Relaxed structures from a DFT study of the (33-65)[1-100] symmetric tilt grain boundary in hcp Ru

They can include metastable forms and reference structures, such as a clean host or a free molecule. Learned potentials proposed many of the starting structures, and made any amorphous part.

One form of the boundary (Ru116), relaxed in r2SCAN:
116
Lattice="4.6836 0 0 -2.3418 14.464 0 0 0 23.6199" pbc="T T T"
Ru 3.101 1.66 0.032
Ru 3.886 4.167 0.305
Ru 3.102 6.648 0.414
Ru -0.787 9.113 0.5
Ru -1.583 11.61 0.647
Ru -0.797 14.208 0.919
Ru 0.765 2.297 1.242
Ru 1.558 4.772 1.516
Ru 0.755 7.246 1.603
Ru 1.558 9.729 1.668
Ru 0.745 12.235 1.785
Ru 3.886 0.419 2.108
Ru 3.116 2.902 2.558
Ru -0.755 5.373 2.782
Ru 3.087 7.875 2.807
Ru -0.777 10.36 2.87
Ru -1.616 12.876 2.954
Ru 1.518 1.03 3.326
Ru 0.759 3.484 3.867
Ru 1.585 6.026 3.89
Ru 0.754 8.534 3.916
Ru 1.559 11.024 3.951
Ru 0.704 13.528 4.004
Ru 3.756 1.577 4.789
Ru 3.121 4.158 5.156
Ru -0.754 6.7 5.164
Ru 3.096 9.195 5.173
Ru -0.772 11.673 5.191
Ru -1.638 14.102 5.236
Ru 1.587 5.976 6.45
Ru 0.77 8.488 6.426
Ru 1.571 10.988 6.404
Ru 0.793 13.507 6.35
Ru 0.771 3.391 6.464
Ru 1.608 0.962 7.091
Ru -1.58 12.801 7.433
Ru -0.734 5.303 7.522
Ru 3.101 7.817 7.529
Ru -0.757 10.309 7.49
Ru 3.183 2.839 7.751
Ru 3.95 0.327 8.305
Ru 0.778 12.173 8.577
Ru 0.771 7.171 8.732
Ru 1.578 9.665 8.681
Ru 1.58 4.686 8.806
Ru 0.795 2.219 9.142
Ru -0.748 14.131 9.47
Ru -1.551 11.538 9.722
Ru -0.764 9.038 9.837
Ru 3.121 6.575 9.917
Ru 3.906 4.085 10.021
Ru 3.132 1.592 10.346
Ru 1.591 13.471 10.642
Ru 0.788 10.909 10.898
Ru 1.585 8.432 11.036
Ru 0.775 5.957 11.106
Ru 1.576 3.485 11.266
Ru 0.793 0.932 11.541
Ru -0.759 12.804 11.842
Ru -1.544 10.297 12.115
Ru -0.76 7.816 12.224
Ru 3.129 5.351 12.31
Ru 3.925 2.854 12.457
Ru 3.139 0.256 12.729
Ru 1.577 12.167 13.052
Ru 0.783 9.692 13.326
Ru 1.587 7.218 13.413
Ru 0.784 4.735 13.478
Ru 1.596 2.229 13.595
Ru -1.544 14.045 13.918
Ru -0.774 11.562 14.368
Ru -0.745 6.589 14.617
Ru 3.097 9.091 14.592
Ru 3.118 4.104 14.68
Ru 3.957 1.588 14.764
Ru 0.824 13.434 15.136
Ru 1.588 5.93 15.726
Ru 0.757 8.438 15.7
Ru 1.583 10.98 15.677
Ru 1.638 0.936 15.814
Ru 0.783 3.44 15.761
Ru -1.415 12.887 16.599
Ru 3.98 0.362 17.046
Ru 3.114 2.791 17.001
Ru -0.754 5.269 16.983
Ru 3.096 7.764 16.974
Ru -0.779 10.306 16.966
Ru 1.549 0.957 18.16
Ru 0.771 3.476 18.214
Ru 1.572 5.976 18.236
Ru 0.754 8.488 18.26
Ru 1.57 11.073 18.274
Ru 0.733 13.502 18.901
Ru 3.922 1.663 19.243
Ru 3.099 4.155 19.3
Ru -0.759 6.647 19.339
Ru 3.076 9.161 19.332
Ru -0.841 11.625 19.561
Ru -1.608 14.137 20.115
Ru 1.564 2.291 20.387
Ru 0.764 4.799 20.491
Ru 1.57 7.293 20.542
Ru 0.761 9.778 20.616
Ru 1.547 12.245 20.952
Ru 3.09 0.333 21.28
Ru 3.892 2.926 21.532
Ru 3.106 5.426 21.647
Ru -0.779 7.889 21.727
Ru -1.564 10.379 21.831
Ru -0.79 12.872 22.156
Ru 0.751 0.993 22.452
Ru 1.554 3.555 22.708
Ru 0.757 6.032 22.846
Ru 1.566 8.507 22.916
Ru 0.766 10.979 23.076
Ru 1.549 13.532 23.351

One form of the boundary (Ru120), relaxed in r2SCAN:
120
Lattice="4.6836 0 0 -2.3418 14.464 0 0 0 24.4149" pbc="T T T"
Ru 1.938 6.246 0.074
Ru 2.744 8.866 0.297
Ru 1.952 11.402 0.493
Ru -1.964 13.853 0.782
Ru 4.29 1.844 0.954
Ru 0.388 4.34 1.087
Ru -0.41 6.892 1.231
Ru 0.398 9.519 1.453
Ru -0.38 12.029 1.706
Ru 0.403 14.454 2.036
Ru 1.942 2.464 2.137
Ru 2.732 4.985 2.237
Ru 1.919 7.526 2.344
Ru 2.739 10.185 2.616
Ru 1.99 12.635 3.141
Ru 0.434 0.616 3.328
Ru -0.415 3.124 3.35
Ru 0.4 5.632 3.422
Ru -0.438 8.171 3.489
Ru 0.38 10.79 3.817
Ru 2.761 1.27 4.418
Ru -0.412 13.195 4.43
Ru 1.936 3.791 4.456
Ru 2.728 6.318 4.492
Ru 1.9 8.853 4.541
Ru 0.419 1.984 5.711
Ru -0.414 4.49 5.711
Ru 0.393 6.998 5.711
Ru -0.495 9.444 5.711
Ru 2.417 11.309 5.711
Ru 1.948 13.919 5.711
Ru 2.728 6.318 6.93
Ru 1.9 8.853 6.881
Ru 2.761 1.27 7.004
Ru 1.936 3.791 6.966
Ru -0.412 13.195 6.992
Ru 0.38 10.79 7.605
Ru -0.438 8.171 7.933
Ru 0.4 5.632 8.001
Ru 0.434 0.616 8.095
Ru -0.415 3.124 8.073
Ru 1.99 12.635 8.281
Ru 2.739 10.185 8.806
Ru 1.919 7.526 9.078
Ru 2.732 4.985 9.186
Ru 1.942 2.464 9.285
Ru 0.403 14.454 9.387
Ru -0.38 12.029 9.716
Ru 0.398 9.519 9.97
Ru -0.41 6.892 10.191
Ru 0.388 4.34 10.336
Ru 4.29 1.844 10.469
Ru -1.964 13.853 10.64
Ru 1.952 11.402 10.929
Ru 2.744 8.866 11.125
Ru 1.938 6.246 11.348
Ru 2.731 3.692 11.52
Ru 1.945 1.214 11.694
Ru 0.397 13.25 11.936
Ru -0.389 10.772 12.11
Ru 0.404 8.218 12.281
Ru -0.402 5.598 12.504
Ru 0.39 3.062 12.7
Ru 4.306 0.611 12.99
Ru -1.948 12.62 13.161
Ru 1.954 10.124 13.294
Ru 2.752 7.572 13.438
Ru 1.944 4.945 13.66
Ru 2.722 2.435 13.913
Ru 1.939 0.01 14.243
Ru 0.4 12 14.345
Ru -0.39 9.479 14.444
Ru 0.423 6.938 14.552
Ru -0.398 4.279 14.824
Ru 0.351 1.829 15.348
Ru 1.908 13.849 15.535
Ru 1.942 8.832 15.629
Ru 2.756 11.34 15.557
Ru 2.78 6.293 15.697
Ru 1.962 3.675 16.025
Ru 2.754 1.269 16.637
Ru -0.419 13.194 16.626
Ru 0.442 5.611 16.748
Ru -0.387 8.146 16.699
Ru 0.405 10.673 16.663
Ru 0.394 0.545 17.919
Ru -0.075 3.155 17.919
Ru 2.837 5.02 17.919
Ru 1.949 7.466 17.919
Ru 2.756 9.974 17.919
Ru 1.923 12.48 17.919
Ru 0.442 5.611 19.089
Ru -0.387 8.146 19.138
Ru 2.754 1.269 19.2
Ru 0.405 10.673 19.174
Ru -0.419 13.194 19.212
Ru 1.962 3.675 19.812
Ru 2.78 6.293 20.14
Ru 1.942 8.832 20.208
Ru 2.756 11.34 20.28
Ru 1.908 13.849 20.302
Ru 0.351 1.829 20.489
Ru -0.398 4.279 21.013
Ru 0.423 6.938 21.285
Ru -0.39 9.479 21.393
Ru 0.4 12 21.492
Ru 1.939 0.01 21.594
Ru 2.722 2.435 21.924
Ru 1.944 4.945 22.177
Ru 2.752 7.572 22.399
Ru 1.954 10.124 22.543
Ru -1.948 12.62 22.676
Ru 4.306 0.611 22.847
Ru 0.39 3.062 23.137
Ru -0.402 5.598 23.333
Ru 0.404 8.218 23.556
Ru -0.389 10.772 23.727
Ru 0.397 13.25 23.901
Ru 1.945 1.214 24.143
Ru 2.731 3.692 24.317

One form of the boundary (Ru114), relaxed in r2SCAN:
114
Lattice="4.6836 0 0 -2.3418 14.464 0 0 0 23.2342" pbc="T T T"
Ru 3.04 1.653 0.095
Ru 3.83 4.18 0.325
Ru 3.057 6.684 0.404
Ru -0.84 9.178 0.474
Ru -1.634 11.69 0.631
Ru -0.889 14.243 0.958
Ru 0.69 2.288 1.297
Ru 1.508 4.797 1.495
Ru 0.713 7.3 1.56
Ru 1.504 9.807 1.621
Ru 0.656 12.353 1.859
Ru 3.776 0.429 2.251
Ru 3.041 2.926 2.579
Ru -0.8 5.416 2.708
Ru 3.051 7.921 2.758
Ru -0.825 10.41 2.797
Ru -1.666 12.931 2.981
Ru 1.43 1.032 3.452
Ru 0.704 3.549 3.781
Ru 1.542 6.077 3.824
Ru 0.715 8.589 3.833
Ru 1.512 11.065 3.896
Ru 0.573 13.602 4.347
Ru 3.698 1.678 4.822
Ru 3.095 4.225 5.052
Ru -0.763 6.742 5.083
Ru 3.074 9.217 5.088
Ru -0.8 11.645 5.131
Ru -1.913 13.969 5.301
Ru 1.595 5.992 6.341
Ru 0.796 8.518 6.317
Ru 1.545 11.065 6.274
Ru 0.826 3.396 6.371
Ru 1.749 0.85 6.817
Ru -1.462 12.751 7.328
Ru -0.71 5.308 7.416
Ru 3.127 7.814 7.41
Ru -0.726 10.299 7.397
Ru 3.218 2.819 7.526
Ru 3.983 0.261 7.887
Ru 0.831 12.2 8.4
Ru 1.62 9.673 8.533
Ru 1.632 4.637 8.647
Ru 0.814 7.167 8.598
Ru 0.866 2.133 8.876
Ru -0.661 14.107 9.289
Ru -1.486 11.528 9.604
Ru 3.168 6.533 9.741
Ru -0.723 9.026 9.694
Ru 3.966 4.031 9.833
Ru 3.236 1.531 10.086
Ru 1.67 13.478 10.447
Ru 0.841 10.934 10.715
Ru 0.83 5.904 10.916
Ru 1.628 8.415 10.851
Ru 1.649 3.389 11.065
Ru 0.882 0.881 11.375
Ru -0.698 12.811 11.712
Ru -1.488 10.284 11.942
Ru -0.715 7.78 12.021
Ru 3.181 5.286 12.091
Ru 3.976 2.774 12.248
Ru 3.231 0.221 12.575
Ru 1.652 12.176 12.915
Ru 0.834 9.667 13.112
Ru 0.837 4.657 13.238
Ru 1.629 7.164 13.177
Ru 1.686 2.111 13.476
Ru -1.434 14.035 13.868
Ru -0.699 11.538 14.196
Ru 3.142 9.048 14.325
Ru 3.167 4.055 14.414
Ru -0.709 6.543 14.375
Ru 4.007 1.533 14.599
Ru 0.912 13.432 15.069
Ru 0.8 8.387 15.441
Ru 1.638 10.915 15.399
Ru 0.83 3.399 15.513
Ru 1.627 5.876 15.45
Ru 1.769 0.862 15.964
Ru -1.357 12.786 16.439
Ru 3.142 2.819 16.748
Ru -0.732 5.247 16.705
Ru 3.105 7.722 16.7
Ru -0.753 10.239 16.67
Ru 4.255 0.495 16.919
Ru 0.797 3.399 17.891
Ru 1.546 5.946 17.935
Ru 0.747 8.472 17.958
Ru 1.515 11.068 17.988
Ru 0.593 13.614 18.434
Ru 3.804 1.713 18.945
Ru 3.068 4.165 19.014
Ru -0.785 6.65 19.027
Ru 3.051 9.156 19.033
Ru -0.876 11.645 19.143
Ru -1.641 14.203 19.504
Ru 1.51 2.264 20.018
Ru 0.722 4.791 20.15
Ru 1.528 7.297 20.215
Ru 0.71 9.827 20.264
Ru 1.476 12.331 20.493
Ru 3.003 0.357 20.906
Ru 3.828 2.936 21.221
Ru 3.065 5.438 21.311
Ru -0.827 7.931 21.358
Ru -1.624 10.433 21.45
Ru -0.894 12.933 21.703
Ru 0.672 0.986 22.064
Ru 1.501 3.53 22.332
Ru 0.713 6.049 22.468
Ru 1.512 8.56 22.533
Ru 0.693 11.075 22.682
Ru 1.46 13.583 22.992

One form of the boundary (Ru230), relaxed in r2SCAN:
230
Lattice="9.3673 0 0 2.3418 14.464 0 0 0 23.4629" pbc="T T T"
Ru 7.814 4.112 0.25
Ru 3.118 4.104 0.253
Ru 3.912 6.611 0.338
Ru 8.596 6.606 0.339
Ru 3.121 9.094 0.415
Ru 7.802 9.082 0.411
Ru 3.911 11.606 0.587
Ru 8.603 11.581 0.553
Ru 7.814 14.183 0.822
Ru 3.108 14.175 0.861
Ru 1.539 2.234 1.222
Ru 6.244 2.255 1.158
Ru 0.765 4.724 1.449
Ru 5.455 4.72 1.442
Ru 1.578 7.218 1.51
Ru 6.262 7.213 1.514
Ru 5.458 9.706 1.571
Ru 10.142 9.703 1.568
Ru 6.272 12.21 1.687
Ru 10.938 12.213 1.683
Ru 3.111 0.374 2.009
Ru 7.779 0.353 1.973
Ru 3.877 2.875 2.532
Ru 8.607 2.802 2.579
Ru 7.778 5.318 2.691
Ru 3.088 5.351 2.691
Ru 8.611 7.849 2.711
Ru 3.935 7.855 2.717
Ru 3.106 10.349 2.764
Ru 7.796 10.343 2.765
Ru 3.956 12.881 2.911
Ru 8.599 12.853 2.858
Ru 5.448 1 3.213
Ru 0.922 0.95 3.409
Ru 6.27 3.437 3.77
Ru 1.583 3.472 3.772
Ru 5.445 6.002 3.785
Ru 10.124 6.017 3.786
Ru 1.581 8.523 3.807
Ru 6.26 8.515 3.81
Ru 5.461 11.021 3.839
Ru 10.149 11.011 3.838
Ru 6.255 13.528 3.925
Ru 10.98 13.54 3.907
Ru 3.105 1.571 5.058
Ru 8.1 1.558 5.058
Ru 3.912 4.152 5.058
Ru 8.597 4.178 5.058
Ru 3.103 6.71 5.058
Ru 7.782 6.71 5.058
Ru 3.915 9.225 5.058
Ru 8.616 9.202 5.058
Ru 3.131 11.709 5.058
Ru 7.794 11.673 5.058
Ru 8.706 14.135 5.058
Ru 6.255 13.528 6.19
Ru 10.98 13.54 6.208
Ru 6.27 3.437 6.346
Ru 1.583 3.472 6.344
Ru 5.445 6.002 6.33
Ru 10.124 6.017 6.329
Ru 1.581 8.523 6.309
Ru 6.26 8.515 6.305
Ru 5.461 11.021 6.276
Ru 10.149 11.011 6.277
Ru 0.922 0.95 6.706
Ru 5.448 1 6.903
Ru 3.956 12.881 7.204
Ru 8.599 12.853 7.258
Ru 7.778 5.318 7.425
Ru 3.088 5.351 7.424
Ru 8.611 7.849 7.404
Ru 3.935 7.855 7.399
Ru 3.106 10.349 7.351
Ru 7.796 10.343 7.351
Ru 8.607 2.802 7.536
Ru 3.877 2.875 7.583
Ru 3.111 0.374 8.106
Ru 7.779 0.353 8.143
Ru 6.272 12.21 8.428
Ru 10.938 12.213 8.432
Ru 5.458 9.706 8.544
Ru 10.142 9.703 8.548
Ru 1.578 7.218 8.605
Ru 6.262 7.213 8.602
Ru 0.765 4.724 8.666
Ru 5.455 4.72 8.673
Ru 1.539 2.234 8.893
Ru 6.244 2.255 8.958
Ru 3.108 14.175 9.255
Ru 7.814 14.183 9.293
Ru 3.911 11.606 9.529
Ru 8.603 11.581 9.563
Ru 3.121 9.094 9.7
Ru 7.802 9.082 9.704
Ru 3.912 6.611 9.778
Ru 8.596 6.606 9.777
Ru 3.118 4.104 9.863
Ru 7.814 4.112 9.866
Ru 3.909 1.617 10.175
Ru 8.594 1.615 10.182
Ru 5.456 13.505 10.467
Ru 10.143 13.508 10.494
Ru 6.247 10.958 10.746
Ru 10.927 10.962 10.758
Ru 5.449 8.474 10.89
Ru 10.134 8.475 10.893
Ru 1.575 5.989 10.954
Ru 6.261 5.99 10.957
Ru 0.782 3.502 11.089
Ru 5.462 3.506 11.101
Ru 1.566 0.956 11.353
Ru 6.253 0.959 11.38
Ru 3.115 12.849 11.665
Ru 7.8 12.847 11.672
Ru 3.895 10.353 11.981
Ru 8.592 10.36 11.984
Ru 3.907 5.382 12.143
Ru 8.588 5.37 12.147
Ru 3.113 7.858 12.07
Ru 7.797 7.853 12.069
Ru 3.106 2.883 12.284
Ru 7.798 2.858 12.318
Ru 3.895 0.281 12.554
Ru 8.601 0.289 12.592
Ru 5.465 12.21 12.889
Ru 10.17 12.23 12.954
Ru 10.131 7.246 13.242
Ru 5.447 7.251 13.245
Ru 1.577 9.74 13.181
Ru 6.254 9.744 13.174
Ru 1.567 4.762 13.299
Ru 6.251 4.758 13.303
Ru 0.771 2.251 13.415
Ru 5.437 2.254 13.419
Ru 3.93 14.111 13.704
Ru 8.598 14.09 13.741
Ru 7.832 11.59 14.264
Ru 3.102 11.662 14.311
Ru 3.098 6.616 14.443
Ru 7.774 6.609 14.448
Ru 3.932 9.146 14.422
Ru 8.621 9.113 14.423
Ru 3.913 4.121 14.496
Ru 8.603 4.115 14.496
Ru 3.11 1.611 14.589
Ru 7.754 1.583 14.643
Ru 6.261 13.464 14.944
Ru 10.787 13.514 15.141
Ru 5.449 5.949 15.542
Ru 10.128 5.941 15.538
Ru 1.585 8.447 15.518
Ru 6.264 8.462 15.517
Ru 5.439 11.027 15.501
Ru 10.126 10.992 15.503
Ru 0.729 0.924 15.639
Ru 6.249 3.443 15.571
Ru 1.56 3.453 15.57
Ru 5.454 0.936 15.657
Ru 3.003 0.329 16.789
Ru 3.915 2.791 16.789
Ru 8.578 2.755 16.789
Ru 7.794 5.239 16.789
Ru 3.093 5.262 16.789
Ru 3.927 7.754 16.789
Ru 8.606 7.754 16.789
Ru 3.112 10.286 16.789
Ru 7.797 10.312 16.789
Ru 3.609 12.906 16.789
Ru 8.604 12.893 16.789
Ru 0.729 0.924 17.94
Ru 5.454 0.936 17.922
Ru 6.249 3.443 18.008
Ru 1.56 3.453 18.009
Ru 5.449 5.949 18.037
Ru 10.128 5.941 18.04
Ru 1.585 8.447 18.06
Ru 6.264 8.462 18.062
Ru 5.439 11.027 18.077
Ru 10.126 10.992 18.075
Ru 10.787 13.514 18.438
Ru 6.261 13.464 18.634
Ru 7.754 1.583 18.936
Ru 3.11 1.611 18.989
Ru 3.913 4.121 19.082
Ru 8.603 4.115 19.083
Ru 3.098 6.616 19.136
Ru 7.774 6.609 19.13
Ru 3.932 9.146 19.156
Ru 8.621 9.113 19.156
Ru 7.832 11.59 19.315
Ru 3.102 11.662 19.268
Ru 8.598 14.09 19.838
Ru 3.93 14.111 19.874
Ru 0.771 2.251 20.164
Ru 5.437 2.254 20.16
Ru 1.567 4.762 20.279
Ru 6.251 4.758 20.276
Ru 10.131 7.246 20.337
Ru 5.447 7.251 20.333
Ru 1.577 9.74 20.398
Ru 6.254 9.744 20.405
Ru 10.17 12.23 20.625
Ru 5.465 12.21 20.689
Ru 3.895 0.281 21.025
Ru 8.601 0.289 20.986
Ru 3.106 2.883 21.294
Ru 7.798 2.858 21.26
Ru 3.907 5.382 21.436
Ru 8.588 5.37 21.432
Ru 3.113 7.858 21.508
Ru 7.797 7.853 21.509
Ru 3.895 10.353 21.597
Ru 8.592 10.36 21.594
Ru 3.115 12.849 21.913
Ru 7.8 12.847 21.906
Ru 1.566 0.956 22.225
Ru 6.253 0.959 22.198
Ru 0.782 3.502 22.49
Ru 5.462 3.506 22.477
Ru 1.575 5.989 22.625
Ru 6.261 5.99 22.622
Ru 5.449 8.474 22.688
Ru 10.134 8.475 22.685
Ru 6.247 10.958 22.833
Ru 10.927 10.962 22.82
Ru 5.456 13.505 23.112
Ru 10.143 13.508 23.085
Ru 3.909 1.617 23.403
Ru 8.594 1.615 23.397

The cleaved cell (Ru116, net moment 2.3 μB), relaxed in r2SCAN:
116
Lattice="4.6836 0 0 -2.3418 14.464 0 0 0 36.6199" pbc="T T F"
Ru 0.765 13.478 6.879
Ru 1.552 11 7.099
Ru 0.78 8.566 7.29
Ru 1.507 6.096 7.452
Ru 0.786 3.548 7.632
Ru 1.562 1.005 7.776
Ru -1.548 12.949 7.925
Ru -0.817 10.427 8.134
Ru 3.117 7.936 8.322
Ru -0.807 5.448 8.484
Ru 3.124 2.923 8.661
Ru 3.903 0.359 8.846
Ru 0.755 12.281 9.128
Ru 1.566 9.777 9.375
Ru 0.741 7.288 9.55
Ru 1.568 4.792 9.683
Ru 0.741 2.265 9.875
Ru -0.802 14.194 10.083
Ru -1.562 11.656 10.34
Ru -0.802 9.172 10.567
Ru 3.111 6.688 10.724
Ru 3.879 4.173 10.846
Ru 3.107 1.631 11.029
Ru 1.544 13.53 11.283
Ru 0.767 11.018 11.565
Ru 1.558 8.547 11.794
Ru 0.753 6.046 11.907
Ru 1.552 3.536 12.033
Ru 0.755 0.964 12.241
Ru -0.793 12.887 12.495
Ru -1.561 10.415 12.832
Ru -0.787 7.923 12.988
Ru 3.098 5.433 13.086
Ru 3.892 2.901 13.182
Ru 3.09 0.319 13.399
Ru 1.546 12.256 13.701
Ru 0.763 9.803 14.072
Ru 0.758 4.793 14.231
Ru 1.563 7.313 14.169
Ru 1.561 2.272 14.322
Ru -1.606 14.131 14.567
Ru -0.851 11.633 15.115
Ru 3.09 4.146 15.417
Ru -0.765 6.652 15.374
Ru 3.071 9.177 15.374
Ru 3.919 1.645 15.463
Ru 0.734 13.494 15.773
Ru 0.751 8.507 16.438
Ru 1.571 11.093 16.434
Ru 1.539 0.937 16.541
Ru 0.766 3.46 16.488
Ru 1.563 5.981 16.469
Ru 3.967 0.325 17.649
Ru 3.109 2.764 17.698
Ru -0.762 5.256 17.714
Ru 3.094 7.767 17.731
Ru -0.783 10.315 17.743
Ru -1.431 12.869 18.136
Ru 1.629 0.905 18.885
Ru 0.776 3.415 18.938
Ru 1.581 5.927 18.973
Ru 0.753 8.451 19.009
Ru 1.58 10.981 19.047
Ru 0.821 13.422 19.588
Ru 3.953 1.56 19.93
Ru 3.112 4.086 20.005
Ru -0.751 6.589 20.075
Ru 3.095 9.1 20.125
Ru -0.777 11.56 20.362
Ru -1.55 14.028 20.806
Ru 1.594 2.191 21.097
Ru 0.777 4.718 21.195
Ru 1.578 7.224 21.28
Ru 0.783 9.708 21.396
Ru 1.566 12.169 21.697
Ru 3.138 0.231 21.986
Ru 3.921 2.814 22.219
Ru 3.124 5.344 22.346
Ru -0.767 7.836 22.457
Ru -1.546 10.315 22.629
Ru -0.767 12.808 22.92
Ru 0.787 0.888 23.181
Ru 1.576 3.458 23.398
Ru 0.781 5.98 23.536
Ru 1.571 8.476 23.677
Ru 0.792 10.955 23.884
Ru 1.572 13.457 24.121
Ru 3.135 1.534 24.355
Ru 3.913 4.072 24.55
Ru 3.124 6.58 24.702
Ru -0.77 9.073 24.865
Ru -1.553 11.568 25.078
Ru -0.766 14.103 25.327
Ru 0.79 2.181 25.564
Ru 1.563 4.721 25.757
Ru 0.791 7.23 25.918
Ru 1.564 9.719 26.094
Ru 0.805 12.222 26.297
Ru 3.909 0.29 26.529
Ru 3.112 2.818 26.718
Ru -0.753 5.331 26.924
Ru 3.106 7.827 27.088
Ru -0.754 10.333 27.268
Ru -1.562 12.844 27.494
Ru 1.592 0.921 27.758
Ru 0.806 3.468 27.941
Ru 1.556 5.984 28.137
Ru 0.802 8.48 28.316
Ru 1.549 10.982 28.504
Ru 0.821 13.513 28.697
Ru 3.928 1.566 28.835
Ru 3.148 4.078 28.978
Ru -0.808 6.62 29.17
Ru 3.15 9.112 29.345
Ru -0.772 11.569 29.529
Ru -1.545 14.055 29.741

The cleaved cell (Ru116, net moment 2.6 μB), relaxed in r2SCAN:
116
Lattice="4.6836 0 0 -2.3418 14.464 0 0 0 36.6199" pbc="T T F"
Ru 0.781 13.492 6.778
Ru 1.531 11.034 7.006
Ru 0.778 8.587 7.209
Ru 1.511 6.129 7.372
Ru 1.548 0.924 7.664
Ru -1.558 12.92 7.821
Ru -0.822 10.421 8.023
Ru 3.108 7.94 8.215
Ru -0.802 5.469 8.43
Ru 3.093 2.937 8.589
Ru 3.898 0.374 8.753
Ru 0.747 12.287 9.039
Ru 1.565 9.787 9.289
Ru 0.738 7.306 9.466
Ru 1.548 4.837 9.563
Ru 0.74 2.299 9.716
Ru -0.808 14.202 9.963
Ru -1.572 11.665 10.243
Ru -0.807 9.182 10.465
Ru 3.102 6.692 10.611
Ru 3.889 4.18 10.729
Ru 3.1 1.654 10.905
Ru 1.538 13.546 11.18
Ru 0.761 11.029 11.466
Ru 1.554 8.562 11.699
Ru 0.75 6.062 11.802
Ru 1.544 3.559 11.908
Ru 0.748 1 12.102
Ru -0.799 12.908 12.386
Ru -1.565 10.431 12.736
Ru -0.79 7.925 12.881
Ru 3.092 5.437 12.972
Ru 3.886 2.915 13.07
Ru 3.083 0.332 13.284
Ru 1.54 12.277 13.593
Ru 0.76 9.819 13.974
Ru 0.752 4.806 14.121
Ru 1.561 7.327 14.068
Ru 1.555 2.286 14.204
Ru -1.613 14.155 14.446
Ru -0.855 11.649 15.009
Ru 3.911 1.663 15.348
Ru 3.085 4.161 15.304
Ru -0.768 6.667 15.264
Ru 3.068 9.195 15.267
Ru 0.723 13.514 15.657
Ru 0.748 8.518 16.334
Ru 1.565 11.107 16.324
Ru 1.534 0.954 16.425
Ru 0.76 3.475 16.379
Ru 1.559 5.992 16.361
Ru 3.963 0.337 17.532
Ru 3.106 2.777 17.588
Ru -0.766 5.269 17.608
Ru 3.089 7.777 17.623
Ru -0.789 10.327 17.629
Ru -1.441 12.88 18.032
Ru 1.623 0.92 18.772
Ru 0.772 3.428 18.827
Ru 1.577 5.937 18.866
Ru 0.746 8.461 18.9
Ru 1.571 10.991 18.937
Ru 0.813 13.434 19.475
Ru 3.948 1.57 19.817
Ru 3.108 4.099 19.898
Ru -0.756 6.602 19.966
Ru 3.088 9.114 20.014
Ru -0.785 11.572 20.26
Ru -1.557 14.04 20.689
Ru 1.586 2.204 20.986
Ru 0.773 4.728 21.088
Ru 1.574 7.236 21.17
Ru 0.775 9.718 21.288
Ru 1.561 12.177 21.58
Ru 3.13 0.239 21.871
Ru 3.915 2.825 22.111
Ru 3.122 5.357 22.238
Ru -0.771 7.846 22.352
Ru -1.555 10.324 22.518
Ru -0.778 12.816 22.798
Ru 0.778 0.899 23.066
Ru 1.572 3.466 23.29
Ru 0.778 5.988 23.43
Ru 1.57 8.481 23.57
Ru 0.786 10.962 23.77
Ru 1.563 13.472 24.008
Ru 3.125 1.551 24.249
Ru 3.905 4.085 24.445
Ru 3.126 6.597 24.593
Ru -0.773 9.083 24.759
Ru -1.561 11.573 24.964
Ru -0.775 14.1 25.193
Ru 0.776 2.187 25.445
Ru 1.565 4.728 25.648
Ru 0.788 7.239 25.815
Ru 1.56 9.732 25.99
Ru 0.793 12.234 26.185
Ru 3.893 0.291 26.406
Ru 3.128 2.835 26.636
Ru -0.759 5.358 26.797
Ru 3.104 7.847 26.987
Ru -0.753 10.34 27.164
Ru -1.577 12.854 27.362
Ru 1.576 0.914 27.603
Ru 0.762 3.462 27.862
Ru 1.55 6.003 28.024
Ru 0.8 8.5 28.213
Ru 1.548 10.991 28.396
Ru 0.807 13.506 28.591
Ru 3.878 1.582 28.802
Ru 3.108 4.106 28.93
Ru -0.797 6.615 29.058
Ru 3.155 9.136 29.244
Ru -0.794 11.622 29.424
Ru -1.555 14.091 29.623
Ru 1.563 2.124 29.842
